Relaxed structures: amorphous SiO2/HfO2 with an oxide layer of 50% Sc and 50% Tl

Each slab has the added oxide between SiO2 below and HfO2 above. Learned potentials melted, quenched and relaxed it. DFT then relaxed only its middle, for up to 12 steps.

A slab (Hf24O104Sc4Si24Tl4), relaxed in r2SCAN:
160
Lattice="10.5 0 0 0 10.5 0 0 0 30" pbc="T T F"
O 7.376 3.233 5.495
O 6.539 0.26 5.903
Si 7.037 1.801 6.28
O 9.09 5.178 6.395
O 6.461 5.6 6.449
Si 7.638 4.477 6.536
O 8.537 1.467 6.808
O 4.227 7.091 6.909
O 10.352 9.984 6.864
O 5.668 2.308 7.02
O 6.605 8.215 6.967
O 0.634 2.072 7.088
O 10.481 7.232 7.123
Si 6.073 9.755 7.119
Si 5.798 6.813 7.278
O 4.453 9.65 7.256
Si 9.944 0.983 7.394
O 2.06 8.692 7.39
O 3.15 3.108 7.485
O 0.946 4.693 7.497
Si 10.15 5.696 7.52
Si 0.469 8.68 7.64
Si 3.575 8.362 7.726
Si 1.544 3.213 7.826
O 7.687 3.846 8.034
Si 4.573 2.698 8.146
O 6.627 10.364 8.535
O 5.784 6.479 8.885
O 9.738 0.863 8.995
O 9.519 5.755 9.013
O 4.537 1.378 9.101
O 5.279 3.87 9.06
O 0.088 8.867 9.222
O 3.736 7.984 9.315
O 1.504 2.949 9.413
Si 6.876 3.673 9.418
Si 5.978 0.838 9.667
O 6.963 2.118 9.88
Si 9.83 10.069 10.001
Si 4.937 7.171 10.074
O 7.633 4.619 10.498
Si 9.129 5.285 10.481
O 8.381 9.589 10.588
O 6.1 8.053 10.758
Si 1.191 3.484 10.944
O 10.289 4.277 10.916
O 5.961 0.063 11.081
O 4.208 6.254 11.154
O 0.346 10.346 11.198
Si 6.964 9.288 11.312
O 9.143 6.601 11.425
O 2.422 4.406 11.471
O 0.969 2.345 12.083
Si 3.404 5.413 12.304
Si 0.438 9.978 12.77
Si 9.706 7.006 12.886
O 7.179 8.999 12.886
O 10.331 8.467 12.964
O 4.557 4.549 13.098
Tl 3.883 8.858 13.066
Si 10.488 2.168 13.421
O 9.232 3.133 13.39
O 2.68 6.338 13.406
O 1.893 10.072 13.397
O 10.001 0.6 13.493
O 0.03 5.794 13.538
O 5.831 6.77 13.605
Tl 3.453 1.767 13.7
O 8.411 6.908 13.9
Si 7.027 7.793 13.964
Si 5.563 5.249 14.204
O 6.946 4.492 14.388
Sc 8.868 4.698 14.437
O 0.919 2.473 14.72
Sc 1.423 5.93 15.043
O 6.905 8.332 15.443
O 4.289 10.28 15.483
O 4.866 5.382 15.646
O 2.401 4.462 15.998
Tl 1.376 10.18 16.027
O 10.075 4.845 16.067
O 4.951 2.224 16.503
O 0.825 7.105 16.543
Si 5.039 0.589 16.608
Hf 0.845 3.151 16.646
Tl 3.911 7.762 16.68
Hf 4.133 3.994 16.938
O 6.652 0.341 16.961
O 2.341 1.945 17.235
Sc 7.353 8.901 17.208
O 10.076 1.743 17.282
Hf 10.217 6.176 17.878
O 8.431 7.425 18.138
O 4.573 0.076 18.174
O 0.805 4.56 18.325
O 5.334 5.074 18.323
O 5.824 8.083 18.27
O 8.482 4.982 18.561
O 3.241 3.682 18.706
O 8.456 10.004 18.719
O 1.436 0.095 18.932
Hf 6.856 6.188 18.948
Hf 6.624 0.967 18.982
Hf 3.188 1.434 19.038
Hf 10.007 1 19.07
O 8.14 2.098 19.424
O 5.222 2.197 19.501
O 0.079 7.729 19.55
O 3.244 7.934 19.64
O 10.481 2.602 20.115
Hf 8.774 8.588 20.143
Hf 4.97 8.816 20.139
Hf 8.769 3.869 20.217
Hf 1.645 4.01 20.179
Sc 4.759 4.035 20.171
Hf 1.656 9.018 20.176
O 6.928 7.614 20.443
O 6.487 10.274 20.537
O 6.809 4.87 20.58
O 3.41 10.244 20.626
O 2.736 2.386 20.654
O 10.289 5.101 20.712
O 10.159 10.07 20.695
O 3.192 5.191 20.754
O 1.497 3.833 22.311
O 4.991 3.834 22.31
O 8.494 3.838 22.305
O 1.491 9.084 22.308
O 5 9.085 22.306
O 8.49 9.086 22.308
O 1.493 1.109 22.508
O 4.996 1.109 22.502
O 8.494 1.114 22.493
O 1.496 6.359 22.503
O 4.994 6.361 22.5
O 8.493 6.362 22.501
Hf 3.244 5.244 22.796
Hf 6.743 5.246 22.791
Hf 10.243 5.247 22.791
Hf 3.243 10.497 22.791
Hf 6.746 10.494 22.791
Hf 10.241 10.496 22.792
Hf 1.494 2.582 23.895
Hf 4.996 2.579 23.893
Hf 8.494 2.58 23.887
Hf 1.494 7.83 23.891
Hf 4.995 7.83 23.891
Hf 8.493 7.831 23.892
O 3.245 1.431 24.319
O 6.748 1.429 24.316
O 10.239 1.432 24.318
O 3.243 3.872 24.27
O 6.742 3.871 24.261
O 10.242 3.874 24.262
O 3.245 6.683 24.319
O 6.742 6.68 24.318
O 10.243 6.682 24.317
O 3.244 9.123 24.26
O 6.743 9.123 24.266
O 10.239 9.124 24.264

A slab (Hf24O104Sc4Si24Tl4), relaxed in r2SCAN:
160
Lattice="10.5 0 0 0 10.5 0 0 0 29" pbc="T T F"
O 6.931 1.698 5.198
O 6.355 4.455 5.428
O 7.755 9.486 5.422
O 8.863 3.273 5.547
O 6.727 7.056 5.697
Si 7.271 3.165 5.842
O 9.401 7.14 5.785
Si 6.895 0.259 6
O 0.881 2.665 6.035
O 5.298 10.439 6.002
O 4.234 6.1 6.112
Si 8.002 7.991 6.084
Si 5.842 5.8 6.243
O 1.516 6.285 6.251
O 3.029 1.208 6.62
O 3.01 3.944 6.642
Si 10.006 3.238 6.684
Si 2.876 5.554 6.836
Si 10.464 6.344 6.791
Si 2.219 2.569 6.954
O 10.113 4.796 7.13
Si 4.367 0.51 7.205
O 7.133 3.147 7.455
O 7.339 0.576 7.558
O 8.03 8.326 7.669
O 6.109 5.636 7.83
O 9.803 2.257 8.003
O 5.075 1.674 8.108
O 10.271 7.116 8.215
O 4.183 9.731 8.168
Si 6.678 1.872 8.325
O 2.779 5.827 8.436
O 1.797 2.549 8.534
O 5.897 7.949 8.844
Si 8.895 7.682 8.873
Si 0.412 2.09 9.241
Si 6.345 6.444 9.178
Si 4.9 9.038 9.415
O 7.954 6.467 9.47
O 7.133 1.973 9.849
Tl 1.121 5.648 9.944
O 0.891 0.681 9.993
O 5.827 10.156 10.149
O 9.091 8.634 10.178
O 5.433 5.97 10.437
O 10.406 3.025 10.48
O 3.965 8.248 10.482
Si 6.717 0.785 10.846
Si 4.267 6.809 11.228
Si 1.696 0.533 11.424
O 3.337 0.579 11.425
O 8.076 0.155 11.471
O 2.96 5.993 11.616
Si 8.465 9.067 11.611
O 5.811 1.425 12.013
Si 0.115 2.942 12.113
O 7.077 8.38 12.11
O 1.34 9.659 12.169
O 1.246 1.782 12.317
Si 4.453 0.732 12.601
O 4.879 7.185 12.704
O 0.811 4.231 12.822
O 9.478 8.859 12.823
O 9.356 2.563 12.99
Si 5.833 8.376 13.152
O 4.996 9.782 13.178
Sc 1.896 5.82 13.288
Si 0.507 9 13.391
O 4.019 1.708 13.809
O 6.712 3.322 13.814
O 1.096 7.569 13.777
Tl 7.887 1.193 14.049
Sc 4.749 3.574 14.259
O 3.486 5.153 14.343
O 6.312 8.051 14.674
O 0.411 10 14.683
O 8.95 4.95 14.77
Si 7.548 4.167 14.921
Tl 0.511 3 15.019
O 6.388 5.355 15.133
O 1.278 5.485 15.822
Si 6.355 6.843 15.77
Tl 4.419 0.331 15.977
O 7.781 3.079 16.105
Sc 9.994 0.26 16.204
O 4.391 3.55 16.173
Sc 9.843 5.756 16.315
Hf 3.22 5.358 16.35
O 4.952 6.881 16.656
O 7.712 7.025 16.66
O 9.927 9.265 17.424
O 9.492 1.473 17.733
O 9.488 4.415 17.739
O 3.196 1.509 17.876
O 2.774 9.348 17.936
O 6.276 1.587 18.035
O 2.931 4.26 17.997
O 2.718 6.816 17.967
Hf 7.985 3.003 18.13
O 6.283 4.243 18.058
O 9.995 6.904 18.092
O 6.338 9.018 18.055
Hf 4.553 2.986 18.293
Hf 4.449 8.234 18.325
Hf 8.228 8.24 18.284
Hf 1.118 8.213 18.397
Hf 6.344 0.284 19.538
Hf 2.79 0.47 19.486
Hf 9.888 0.654 19.579
Hf 2.685 5.444 19.622
Hf 9.808 5.411 19.561
O 0.922 9.75 19.607
O 8.25 9.784 19.575
Hf 6.297 5.385 19.692
O 4.544 9.746 19.702
O 0.991 4.503 19.839
O 4.738 6.97 19.842
O 7.926 6.957 19.814
O 4.527 4.4 19.916
O 8.075 4.362 19.86
O 1.097 1.691 20.035
O 4.582 1.743 20.037
O 8.096 1.776 19.982
O 1.182 7.075 20.045
O 2.834 0.622 21.68
O 6.337 0.623 21.679
O 9.832 0.617 21.677
O 2.829 5.871 21.678
O 6.335 5.873 21.675
O 9.838 5.866 21.676
O 2.835 3.147 21.868
O 6.334 3.149 21.866
O 9.834 3.142 21.872
O 2.835 8.397 21.869
O 6.334 8.399 21.867
O 9.836 8.394 21.869
Hf 1.085 2.029 22.161
Hf 4.584 2.032 22.161
Hf 8.083 2.029 22.162
Hf 1.084 7.277 22.162
Hf 4.583 7.283 22.158
Hf 8.083 7.281 22.157
Hf 2.834 4.615 23.26
Hf 6.334 4.616 23.257
Hf 9.834 4.614 23.26
Hf 2.835 9.864 23.261
Hf 6.335 9.865 23.26
Hf 9.834 9.863 23.26
O 1.082 0.654 23.632
O 4.585 0.657 23.631
O 8.085 0.656 23.636
O 1.082 5.905 23.637
O 4.583 5.907 23.628
O 8.084 5.908 23.628
O 1.086 3.464 23.687
O 4.585 3.466 23.686
O 8.081 3.466 23.687
O 1.085 8.713 23.688
O 4.585 8.715 23.688
O 8.083 8.715 23.683

A slab (Hf24O104Sc4Si24Tl4), relaxed in r2SCAN:
160
Lattice="10.5 0 0 0 10.5 0 0 0 29" pbc="T T F"
O 0.493 5.216 5.175
O 2.573 7.153 5.363
O 10.473 7.84 5.618
O 10.097 2.412 5.778
Si 1.056 6.641 5.8
O 5.292 7.533 5.882
O 3.752 9.564 5.915
O 7.954 8.522 6.028
Si 0.107 3.94 6.167
O 7.368 5.939 6.243
Si 3.743 7.962 6.215
O 5.491 1.182 6.381
Si 6.806 7.455 6.498
O 10.063 10.273 6.505
Si 9.496 8.738 6.57
O 2.925 1.389 6.654
Si 4.159 0.345 6.807
O 8.011 1.134 6.915
Si 9.605 1.288 6.887
O 1.523 3.655 6.871
O 6.892 3.44 7.035
O 9.396 4.462 7.105
Si 6.64 1.864 7.312
Si 7.82 4.749 7.268
O 1.114 6.364 7.392
Si 2.595 2.684 7.544
O 3.295 7.754 7.779
O 3.906 3.559 7.864
O 6.683 7.696 8.11
O 9.544 8.254 8.131
O 5.128 5.672 8.332
O 4.412 10.347 8.343
O 10.08 1.79 8.381
Si 2.109 6.927 8.524
O 7.615 5.301 8.786
O 6.284 1.548 8.878
O 2.072 2.208 8.981
Si 4.027 4.717 8.985
Si 6.416 6.373 8.994
O 2.704 5.629 9.256
Si 0.717 1.604 9.509
Si 5.364 0.361 9.568
O 1.145 7.641 9.594
Si 10.032 7.916 9.656
O 1.115 0.1 9.874
O 6.452 9.739 10.074
O 9.043 6.826 10.334
O 4.517 4.215 10.411
O 6.022 7.099 10.405
O 0.308 2.402 10.804
O 4.464 0.615 10.921
O 10.117 8.993 10.904
Si 6.269 8.53 11.136
Si 1.038 9.826 11.296
O 2.56 9.338 11.607
Tl 6.248 3.364 11.826
Si 8.326 6.756 11.834
Tl 3.8 6.123 12.009
O 7.676 8.35 11.992
O 9.8 4.274 12.097
O 5.056 8.882 12.133
Si 10.013 2.639 12.164
O 7.274 5.654 12.165
Si 3.924 10.104 12.16
O 8.733 1.662 12.274
O 0.448 10.478 12.622
Sc 9.031 10.226 12.706
O 9.56 6.726 12.933
Si 10.298 5.316 13.23
O 1.379 5.661 13.396
O 0.489 2.449 13.453
O 3.788 0.216 13.623
O 9.951 4.509 14.646
O 8.765 10.246 14.64
O 3.6 6.108 14.838
Si 0.522 3.228 14.852
Si 2.144 5.442 14.88
O 2.022 3.807 15.065
Tl 7.129 4.47 15.094
Sc 3.554 0.075 15.716
Tl 9.02 7.632 15.677
O 0.073 2.255 16.036
O 2.121 9.227 16
Hf 8.827 0.989 16.125
O 7.33 2.288 16.056
O 1.321 6.164 16.052
Sc 3.472 7.646 16.214
O 4.802 9.187 16.162
O 7.695 0.145 17.518
O 2.36 0.791 17.556
O 10.207 0.502 17.72
O 5.079 0.817 17.709
O 7.419 7.531 17.736
O 2.257 4.07 17.831
O 5.075 4.112 17.822
O 7.554 4.313 17.769
O 4.824 7.232 17.771
O 10.264 7.735 17.796
Hf 6.338 2.469 17.934
O 10.286 4.152 17.877
O 2.286 7.577 17.921
Sc 6.161 9.288 17.908
Hf 1.198 9.384 17.937
Hf 1.059 2.413 18.122
Hf 1.102 5.809 18.125
Hf 6.341 5.858 18.312
Hf 3.751 0.68 19.282
O 7.844 2.25 19.253
Hf 3.674 4.067 19.344
Hf 8.93 4.127 19.325
Hf 8.884 7.652 19.336
Hf 8.881 0.405 19.364
Hf 3.663 7.598 19.422
O 2.545 9.478 19.427
O 2.542 2.32 19.586
O 2.554 5.815 19.608
O 7.719 9.3 19.595
O 10.336 2.321 19.75
O 7.792 5.889 19.712
O 5.04 9.321 19.66
O 5.106 2.383 19.781
O 10.308 5.897 19.761
O 10.333 9.382 19.768
O 5.065 5.838 19.869
O 3.935 0.604 21.46
O 9.185 0.601 21.456
O 3.935 4.108 21.462
O 9.187 4.102 21.452
O 3.934 7.604 21.463
O 9.184 7.601 21.453
O 6.465 0.6 21.646
O 6.465 4.1 21.648
O 1.215 0.6 21.66
O 1.216 4.099 21.656
O 1.215 7.602 21.658
O 6.462 7.598 21.654
Hf 5.35 2.35 21.938
Hf 0.102 2.35 21.942
Hf 5.348 5.848 21.945
Hf 0.102 5.85 21.938
Hf 0.101 9.35 21.941
Hf 5.35 9.35 21.94
Hf 2.689 0.6 23.048
Hf 7.936 0.598 23.038
Hf 2.687 4.1 23.049
Hf 7.938 4.098 23.037
Hf 2.687 7.601 23.05
Hf 7.939 7.597 23.039
O 3.985 2.354 23.414
O 9.233 2.353 23.412
O 9.234 5.848 23.409
O 3.984 5.851 23.424
O 9.234 9.347 23.412
O 3.986 9.353 23.419
O 6.792 2.348 23.461
O 1.542 2.351 23.473
O 6.792 5.846 23.467
O 1.542 5.851 23.469
O 1.543 9.351 23.473
O 6.793 9.351 23.462

A slab (Hf24O104Sc4Si24Tl4), relaxed in r2SCAN:
160
Lattice="10.5 0 0 0 10.5 0 0 0 29" pbc="T T F"
O 1.396 0.926 5.34
O 4.021 1.155 5.382
O 2.792 8.955 5.387
O 6.609 2.054 5.535
O 0.823 3.657 5.645
Si 2.76 0.124 5.8
O 9.337 1.757 5.787
O 4.261 6.503 5.837
O 4.731 3.863 5.91
Si 0.438 2.083 6.03
Si 5.057 2.26 6.068
O 1.676 6.366 6.234
Si 2.963 7.455 6.218
O 9.622 5.495 6.447
Si 7.914 2.068 6.54
Si 0.707 5.04 6.584
Si 5.08 5.308 6.635
O 6.716 5.609 6.648
O 8.079 3.522 7.245
Si 8.201 5.135 7.217
O 2.84 0.066 7.419
O 0.707 1.94 7.612
O 7.493 1.018 7.731
O 5.08 1.998 7.681
O 3.342 8.028 7.695
O 5.368 9.921 7.994
O 1.086 4.467 8.096
O 4.499 5.243 8.164
Si 3.788 9.513 8.188
Si 6.01 0.874 8.41
O 8.447 5.785 8.674
Si 0.792 3.009 8.815
O 8.891 8.471 9.247
O 9.482 0.507 9.673
O 9.943 3.115 9.727
O 3.3 9.603 9.685
O 1.857 2.239 9.807
Si 4.451 5.334 9.768
Si 8.563 6.974 9.822
O 5.998 1.165 9.974
O 4.589 6.916 10.099
O 3.027 4.741 10.264
Si 9.051 9.607 10.403
Si 9.518 1.822 10.599
O 7.112 7.29 10.563
O 5.533 4.636 10.816
O 9.868 6.667 10.793
O 7.608 9.98 11.144
Si 5.603 7.533 11.21
Si 3.106 9.295 11.23
Si 6.864 0.923 11.327
Si 1.816 1.704 11.347
O 8.116 2.024 11.369
O 1.988 8.12 11.5
O 10.101 9.225 11.543
O 2.61 0.33 11.72
O 0.2 1.511 11.738
O 4.663 8.842 11.7
Si 2.555 4.601 11.817
Si 0.617 7.166 11.799
O 1.354 5.644 12.01
O 2.225 3.03 12.202
Si 5.414 5.029 12.443
O 5.723 6.621 12.548
O 5.926 1.087 12.587
O 3.822 4.853 12.805
O 0.141 7.378 13.334
O 6.264 4.095 13.434
Sc 10.132 10.302 13.417
Tl 9.717 3.734 13.583
Sc 5.333 2.274 14.02
O 8.728 8.999 14.111
O 8.408 6.299 14.257
O 1.31 10.143 14.307
Si 9.396 7.557 14.393
O 9.426 1.309 14.56
Tl 6.102 9.028 14.745
Tl 2.416 7.443 15.029
O 3.862 1.573 15.227
Sc 7.181 5.199 15.308
O 5.346 6.138 15.29
O 6.518 1.613 15.414
Sc 2.102 0.407 15.872
O 8.464 3.651 15.903
O 10.094 7.67 15.873
Hf 8.405 1.562 16.202
O 5.283 3.852 16.36
Tl 1.747 3.87 16.58
Si 4.795 5.407 16.617
O 2.811 9.253 16.594
Hf 5.034 1.8 16.946
O 8.022 10.121 16.886
O 7.937 5.848 17.143
O 3.292 5.531 17.242
O 0.316 0.042 17.325
Hf 9.54 8.874 17.345
O 5.214 10.207 17.251
O 0.337 5.4 17.714
O 3.203 1.191 17.773
O 9.555 2.328 17.835
Hf 9.132 4.364 17.776
O 5.507 6.256 17.809
O 6.916 1.557 17.986
Hf 3.422 9.531 18.436
O 7.754 8.159 18.538
Hf 6.658 9.853 18.553
O 4.815 2.886 18.923
O 2.406 7.846 18.942
O 7.508 4.021 18.964
O 10.374 8.324 18.96
Hf 0.094 1.073 19.081
Hf 7.184 6.276 19.064
O 4.973 8.404 19.126
O 1.344 2.748 19.191
Hf 3.899 6.505 19.227
Hf 0.587 6.571 19.348
Hf 3.085 2.083 19.593
Hf 6.617 2.45 19.687
O 9.16 5.681 19.707
O 2.107 0.213 19.801
O 8.894 0.317 19.786
O 5.565 0.454 19.912
O 2.217 5.441 19.9
O 5.517 5.477 20.009
O 0.252 1.474 21.498
O 3.762 1.474 21.5
O 7.251 1.475 21.501
O 0.256 6.725 21.498
O 3.76 6.723 21.499
O 7.254 6.725 21.499
O 0.256 4.194 21.687
O 3.758 4.193 21.689
O 7.26 4.194 21.691
O 0.252 9.445 21.701
O 3.755 9.445 21.698
O 7.25 9.444 21.7
Hf 2.004 0.056 21.982
Hf 5.503 0.061 21.987
Hf 9 0.057 21.984
Hf 2.008 5.308 21.976
Hf 5.508 5.311 21.976
Hf 9.008 5.309 21.977
Hf 0.254 2.721 23.081
Hf 3.756 2.722 23.083
Hf 7.256 2.723 23.085
Hf 0.253 7.968 23.087
Hf 3.754 7.969 23.087
Hf 7.25 7.969 23.088
O 2.004 1.422 23.454
O 5.504 1.426 23.464
O 9.001 1.423 23.457
O 2.005 3.864 23.501
O 5.507 3.869 23.502
O 9.009 3.867 23.507
O 2.004 6.669 23.454
O 5.505 6.671 23.458
O 9.004 6.671 23.456
O 2.004 9.112 23.51
O 5.501 9.116 23.516
O 9 9.113 23.512

A slab (Hf24O104Sc4Si24Tl4), relaxed in r2SCAN:
160
Lattice="10.5 0 0 0 10.5 0 0 0 29" pbc="T T F"
O 7.506 3.908 5.128
O 5.923 6.235 5.318
O 10.264 2.8 5.406
Si 8.931 3.667 5.915
Si 6.281 4.722 5.89
O 3.517 6.931 5.947
O 1.143 0.468 6.036
O 2.437 2.69 6.042
O 4.933 3.802 5.962
O 5.306 8.948 5.96
O 9.44 5.187 6.224
Si 5.055 7.336 6.184
O 4.754 1.205 6.254
Si 0.943 2.064 6.321
O 1.452 8.335 6.442
Si 3.985 2.627 6.591
O 1.377 5.684 6.767
Si 4.836 10.209 6.919
Si 2.263 7.018 6.95
Si 1.723 9.815 7.021
O 8.547 2.899 7.297
O 3.308 9.922 7.346
O 6.855 5.044 7.379
Si 10.419 5.594 7.446
O 5.298 7.05 7.771
O 0.447 2.175 7.891
O 3.798 2.827 8.195
O 10.167 6.987 8.222
O 5.816 10.239 8.224
Si 6.586 6.3 8.363
O 7.691 7.498 8.428
O 1.031 9.946 8.443
Si 9.658 3 8.476
O 2.628 7.058 8.531
O 10.247 4.505 8.628
Si 9.054 7.5 9.303
Si 4.635 2.972 9.609
O 6.247 3.065 9.649
O 9.511 8.974 9.731
O 3.764 9.251 9.733
Si 5.329 9.681 9.72
O 8.897 2.634 9.842
O 6.043 5.778 9.775
Si 2.949 7.848 9.908
Si 0.554 9.45 9.928
O 6.077 8.373 10.305
O 1.473 8.195 10.435
O 8.75 6.606 10.604
O 5.594 0.388 10.732
Si 7.565 3.05 10.708
Si 5.527 6.931 10.829
O 3.792 3.067 10.877
O 3.911 6.928 10.857
O 0.601 10.481 11.148
O 7.859 4.412 11.534
O 7.341 1.914 11.785
Tl 1.33 3.008 11.787
Si 7.971 6.005 11.921
O 6.395 6.542 12.114
Si 6.359 0.679 12.157
O 7.262 9.989 12.742
Si 0.762 10.255 12.802
O 2.072 9.274 13.086
O 8.622 6.586 13.246
O 1.026 1.197 13.345
O 5.41 1.059 13.355
O 10.04 9.443 13.502
O 2.555 6.493 13.589
Sc 8.121 8.499 13.792
Tl 5.294 4.048 14.076
Si 2.365 8.022 14.059
O 6.231 8.451 14.637
Sc 6.441 0.126 14.723
O 3.674 8.143 15.086
Tl 9.8 3.12 15.168
O 1.203 7.765 15.21
Tl 2.725 1.604 15.288
O 7.229 1.756 15.443
Sc 10.404 9.256 15.64
O 8.319 9.613 15.64
Hf 2.472 6.005 15.687
Si 5.089 8.563 15.754
O 4.288 5.339 15.885
O 4.922 10.182 16.033
O 1.207 4.644 16.111
O 1.198 10.499 16.19
O 5.109 3.015 16.557
Si 6.456 2.192 16.763
O 5.481 8.142 17.276
O 2.63 6.321 17.716
O 10.09 8.847 17.67
O 6.379 0.85 17.799
O 7.333 3.092 17.757
Hf 4.619 4.759 17.835
Sc 8.393 10.079 17.88
O 9.922 0.864 17.979
O 3.013 0.961 18.03
O 9.909 3.575 17.962
O 6.529 5.685 18.011
O 9.845 6.099 18.044
O 2.893 8.955 17.982
O 2.881 3.766 18.062
Hf 4.557 10.069 18.226
Hf 1.229 10.172 18.239
Hf 1.077 4.747 18.252
Hf 8.309 4.764 18.504
O 7.94 8.522 19.075
O 4.956 3.312 19.349
Hf 6.299 7.285 19.356
Hf 2.857 7.477 19.424
Hf 9.865 7.544 19.405
Hf 9.954 2.174 19.514
Hf 3.031 2.324 19.497
Hf 6.603 2.121 19.59
O 4.535 6.055 19.687
O 1.093 8.614 19.681
O 4.766 8.626 19.679
O 1.177 3.328 19.752
O 4.768 0.825 19.927
O 8.172 0.781 19.892
O 1.192 0.852 19.931
O 1.205 6.083 19.888
O 8.224 3.421 20.012
O 8.163 6.171 19.989
O 2.93 1.964 21.597
O 6.431 1.968 21.597
O 9.931 1.963 21.598
O 2.929 7.211 21.581
O 6.426 7.215 21.58
O 9.933 7.212 21.584
O 2.93 4.682 21.781
O 6.432 4.686 21.784
O 9.934 4.682 21.779
O 2.929 9.937 21.788
O 6.431 9.94 21.791
O 9.929 9.936 21.788
Hf 1.18 0.55 22.08
Hf 4.68 0.55 22.079
Hf 8.181 0.552 22.081
Hf 1.182 5.798 22.063
Hf 4.68 5.798 22.062
Hf 8.184 5.798 22.06
Hf 2.931 3.214 23.179
Hf 6.432 3.216 23.179
Hf 9.933 3.216 23.178
Hf 2.929 8.457 23.17
Hf 6.429 8.458 23.17
Hf 9.93 8.46 23.171
O 1.183 7.162 23.54
O 4.678 7.161 23.538
O 8.178 7.163 23.534
O 1.183 1.917 23.555
O 4.681 1.916 23.554
O 8.181 1.919 23.556
O 1.18 4.361 23.597
O 4.679 4.359 23.595
O 8.184 4.361 23.594
O 1.178 9.604 23.601
O 4.678 9.602 23.599
O 8.181 9.604 23.603

A slab (Hf24O104Sc4Si24Tl4), relaxed in r2SCAN:
160
Lattice="10.5 0 0 0 10.5 0 0 0 29" pbc="T T F"
O 0.204 5.249 5.252
O 2.096 7.242 5.385
O 9.776 2.42 5.507
O 10 7.893 5.608
O 7.37 8.236 5.59
O 7.091 1.838 5.652
O 4.869 7.239 5.721
O 8.949 10.359 5.716
Si 0.604 6.722 5.873
Si 8.625 1.405 6.139
Si 10.411 3.842 6.089
Si 3.409 7.758 6.23
Si 8.78 8.806 6.189
O 4.255 3.054 6.257
O 3.461 9.398 6.255
Si 6.324 7.329 6.443
Si 5.748 2.313 6.54
O 7.015 5.874 6.632
O 1.421 3.504 6.672
O 9.135 4.276 7.002
O 5.224 0.851 7.061
O 2.651 1.291 7.248
Si 2.862 2.906 7.179
Si 3.783 0.12 7.286
O 6.499 3.457 7.412
Si 7.624 4.631 7.456
O 0.657 6.54 7.49
O 3.221 7.095 7.708
O 8.755 1.414 7.782
O 8.639 8.682 7.837
O 6.136 8.044 7.906
Si 1.826 6.92 8.531
O 3.176 3.6 8.637
O 3.758 9.966 8.747
Si 7.291 8.768 8.797
O 7.843 4.937 9.02
O 7.026 10.352 9.044
Si 8.155 1.075 9.227
O 1.545 8.394 9.171
O 1.796 5.657 9.546
O 0.875 3.018 9.599
Si 2.462 9.644 9.735
Si 2.14 4.069 9.79
O 7.46 2.384 9.88
O 1.6 0.498 9.972
O 9.541 0.856 10.065
Si 0.473 1.601 10.35
Si 7.777 3.936 10.337
O 7.376 8.072 10.252
O 4.874 7.588 11.073
O 2.951 3.938 11.186
O 9.132 4.004 11.236
O 6.492 4.316 11.227
O 2.866 9.155 11.2
Si 6.393 7.929 11.565
Tl 10.443 7.056 11.837
Tl 4.927 1.732 11.894
O 0.424 2.107 11.895
O 2.524 6.607 12.046
Si 3.544 7.888 11.981
O 0.923 4.782 12.26
Si 10.296 3.599 12.368
O 6.905 6.618 12.41
Si 2.816 5.002 12.478
O 6.384 9.208 12.525
Si 6.11 5.169 12.574
O 4.517 5.262 12.628
O 3.768 8.401 13.453
O 9.804 3.383 13.859
O 6.743 4.459 13.854
O 2.697 4.412 14.024
O 4.788 0.859 14.199
Hf 5.277 9.433 14.297
Tl 0.462 1.325 14.618
O 5.711 7.424 15.024
O 9.717 8.007 15.097
Sc 7.671 7.615 15.256
O 7.074 9.648 15.321
Tl 0.063 5.209 15.433
Si 3.317 4.134 15.516
O 4.811 3.452 15.6
Hf 6.776 4.004 15.783
O 7.833 2.39 15.917
O 4 9.449 16.008
Sc 4.169 1.244 16.062
O 2.454 2.859 16.094
O 7.844 5.725 16.132
O 3.275 5.53 16.377
Sc 4.276 7.485 16.386
O 9.533 10.303 16.452
Hf 7.654 0.582 16.628
Si 9.773 8.706 16.562
O 5.708 0.896 17.305
O 8.422 8.021 17.268
O 0.535 8.386 17.579
O 3.076 0.901 17.701
O 6.376 4.531 17.805
O 5.778 7.458 17.836
O 0.89 4.254 17.931
Hf 7.449 6.303 18.124
O 3.109 7.68 18.137
Hf 1.942 2.485 18.192
Hf 2.318 9.623 18.298
O 0.694 0.747 18.395
Sc 2.57 5.634 18.49
O 7.828 0.608 18.633
O 3.557 3.658 18.659
O 9.219 6.059 19.124
Hf 5.829 0.54 19.34
O 4.095 9.744 19.329
Hf 5.282 4.27 19.529
Hf 9.649 0.79 19.643
O 9.105 2.744 19.568
Hf 10.268 4.288 19.617
Hf 4.865 7.849 19.597
Hf 10.367 7.819 19.579
O 4.05 5.939 19.754
O 9.255 9.326 19.875
O 6.109 2.451 19.994
O 1.185 6.029 19.978
O 6.565 5.987 19.978
O 1.444 9.167 20.005
O 1.268 2.725 20.062
O 6.432 9.274 20.052
O 0.05 0.717 21.658
O 5.299 0.715 21.659
O 0.049 4.215 21.655
O 5.299 4.216 21.66
O 0.048 7.721 21.657
O 5.299 7.714 21.657
O 2.577 7.721 21.849
O 2.578 0.72 21.852
O 7.828 0.713 21.857
O 2.578 4.219 21.854
O 7.826 4.212 21.854
O 7.827 7.717 21.855
Hf 1.463 2.469 22.14
Hf 6.712 2.462 22.143
Hf 1.463 5.97 22.137
Hf 6.713 5.964 22.142
Hf 1.46 9.47 22.138
Hf 6.712 9.465 22.143
Hf 4.046 0.717 23.244
Hf 9.3 0.714 23.245
Hf 4.049 4.217 23.245
Hf 9.3 4.214 23.241
Hf 4.047 7.718 23.24
Hf 9.299 7.717 23.243
O 0.094 2.468 23.613
O 5.343 2.465 23.617
O 0.095 5.969 23.61
O 5.345 5.969 23.616
O 0.091 9.47 23.613
O 5.337 9.465 23.611
O 2.901 2.469 23.669
O 8.153 2.466 23.671
O 2.903 5.97 23.664
O 8.155 5.964 23.666
O 2.896 9.469 23.668
O 8.148 9.466 23.676
